Relaxed crystal structures

UPSe (P4/nmm), relaxed in r2SCAN:
{"group": "P4/nmm", "origin": 2, "cell": {"a": 3.907, "c": 8.469}, "sites": [["U", "2c", 0.25, 0.25, 0.2527], ["P", "2a", 0.75, 0.25, 0], ["Se", "2c", 0.25, 0.25, 0.6311]]}

UOsPN (P4/nmm), relaxed in r2SCAN:
{"group": "P4/nmm", "origin": 2, "cell": {"a": 3.967, "c": 7.89}, "sites": [["U", "2c", 0.25, 0.25, 0.142], ["N", "2a", 0.75, 0.25, 0], ["Os", "2b", 0.75, 0.25, 0.5], ["P", "2c", 0.25, 0.25, 0.6526]]}

URePN (P4/nmm), relaxed in r2SCAN:
{"group": "P4/nmm", "origin": 2, "cell": {"a": 3.948, "c": 7.938}, "sites": [["U", "2c", 0.25, 0.25, 0.1448], ["N", "2a", 0.75, 0.25, 0], ["Re", "2b", 0.75, 0.25, 0.5], ["P", "2c", 0.25, 0.25, 0.6654]]}

URuPN (P4/nmm), relaxed in r2SCAN:
{"group": "P4/nmm", "origin": 2, "cell": {"a": 3.948, "c": 7.922}, "sites": [["U", "2c", 0.25, 0.25, 0.1421], ["N", "2a", 0.75, 0.25, 0], ["Ru", "2b", 0.75, 0.25, 0.5], ["P", "2c", 0.25, 0.25, 0.6492]]}

ThIrPN (P4/nmm), no spin, relaxed in r2SCAN:
{"group": "P4/nmm", "origin": 2, "cell": {"a": 4.01, "c": 8.572}, "sites": [["Th", "2c", 0.25, 0.25, 0.1378], ["N", "2a", 0.75, 0.25, 0], ["Ir", "2b", 0.75, 0.25, 0.5], ["P", "2c", 0.25, 0.25, 0.6483]]}

ThOsPN (P4/nmm), no spin, relaxed in r2SCAN:
{"group": "P4/nmm", "origin": 2, "cell": {"a": 4.058, "c": 8.403}, "sites": [["Th", "2c", 0.25, 0.25, 0.1379], ["N", "2a", 0.75, 0.25, 0], ["Os", "2b", 0.75, 0.25, 0.5], ["P", "2c", 0.25, 0.25, 0.6392]]}

UIrPN (P4/nmm), relaxed in r2SCAN:
{"group": "P4/nmm", "origin": 2, "cell": {"a": 3.895, "c": 8.088}, "sites": [["U", "2c", 0.25, 0.25, 0.1431], ["N", "2a", 0.75, 0.25, 0], ["Ir", "2b", 0.75, 0.25, 0.5], ["P", "2c", 0.25, 0.25, 0.6646]]}

ThUCP (P4/nmm), relaxed in r2SCAN:
{"group": "P4/nmm", "origin": 2, "cell": {"a": 3.915, "c": 10.869}, "sites": [["U", "2c", 0.25, 0.25, 0.1462], ["C", "2c", 0.25, 0.25, 0.3707], ["Th", "2c", 0.25, 0.25, 0.6165], ["P", "2c", 0.25, 0.25, 0.8841]]}

UIrCP (P4/nmm), relaxed in r2SCAN:
{"group": "P4/nmm", "origin": 2, "cell": {"a": 3.895, "c": 8.1}, "sites": [["U", "2c", 0.25, 0.25, 0.1445], ["C", "2a", 0.75, 0.25, 0], ["Ir", "2b", 0.75, 0.25, 0.5], ["P", "2c", 0.25, 0.25, 0.6652]]}

UIrPN (P4/nmm), relaxed in r2SCAN:
{"group": "P4/nmm", "origin": 2, "cell": {"a": 4.148, "c": 7.229}, "sites": [["U", "2c", 0.25, 0.25, 0.1429], ["N", "2a", 0.75, 0.25, 0], ["P", "2b", 0.75, 0.25, 0.5], ["Ir", "2c", 0.25, 0.25, 0.6386]]}

UIrPN (R-3m), relaxed in r2SCAN:
{"group": "R-3m", "cell": {"a": 3.787, "c": 30.086}, "sites": [["U", "6c", 0, 0, 0.3815], ["N", "6c", 0, 0, 0.307], ["P", "6c", 0, 0, 0.1137], ["Ir", "6c", 0, 0, 0.1967]]}
